Relaxed structures from a DFT study of the Ta-terminated rock-salt TaN(111) / fcc Cu(111) junction

They can include metastable forms and reference structures, such as a clean host or a free molecule. Learned potentials proposed many of the starting structures, and made any amorphous part.

One of the parted halves (Cu65), relaxed in r2SCAN with the first 26 atoms held:
65
Lattice="9.2216 0 0 -4.6108 7.9861 0 0 0 33" pbc="T T F"
Cu 0.44 0.141 23.938
Cu 7.179 0.755 23.938
Cu 4.696 1.369 23.938
Cu 2.213 1.984 23.938
Cu -0.27 2.598 23.938
Cu 6.469 3.212 23.938
Cu 3.986 3.827 23.938
Cu 1.504 4.441 23.938
Cu -0.979 5.055 23.938
Cu 5.76 5.669 23.938
Cu 3.277 6.284 23.938
Cu 0.794 6.898 23.938
Cu -1.688 7.512 23.938
Cu 5.76 0.345 25.986
Cu 3.277 0.96 25.986
Cu 0.794 1.574 25.986
Cu 7.533 2.188 25.986
Cu 5.051 2.803 25.986
Cu 2.568 3.417 25.986
Cu 0.085 4.031 25.986
Cu -2.398 4.646 25.986
Cu 4.341 5.26 25.986
Cu 1.858 5.874 25.986
Cu -0.624 6.489 25.986
Cu -3.107 7.103 25.986
Cu 3.632 7.717 25.986
Cu 0.438 0.132 17.833
Cu 7.178 0.746 17.832
Cu 4.695 1.362 17.831
Cu 2.211 1.976 17.83
Cu -0.27 2.59 17.834
Cu 6.469 3.204 17.831
Cu 3.986 3.819 17.832
Cu 1.503 4.433 17.834
Cu -0.979 5.047 17.836
Cu 5.759 5.66 17.834
Cu 3.276 6.275 17.832
Cu 0.793 6.89 17.833
Cu -1.69 7.504 17.832
Cu 5.759 0.339 19.855
Cu 3.275 0.954 19.854
Cu 0.793 1.566 19.855
Cu 7.533 2.182 19.855
Cu 5.05 2.795 19.855
Cu 2.568 3.41 19.855
Cu 0.085 4.023 19.857
Cu -2.399 4.638 19.856
Cu 4.34 5.252 19.856
Cu 1.856 5.867 19.856
Cu -0.626 6.483 19.856
Cu -3.108 7.095 19.855
Cu 3.63 7.709 19.856
Cu 1.856 0.546 21.897
Cu -0.626 1.162 21.897
Cu 6.114 1.775 21.897
Cu 3.63 2.39 21.897
Cu 1.148 3.004 21.897
Cu -1.335 3.619 21.897
Cu 5.404 4.231 21.898
Cu 2.92 4.847 21.897
Cu 0.437 5.462 21.897
Cu -2.046 6.076 21.897
Cu 4.694 6.689 21.898
Cu 2.21 7.304 21.897
Cu -0.272 7.919 21.896
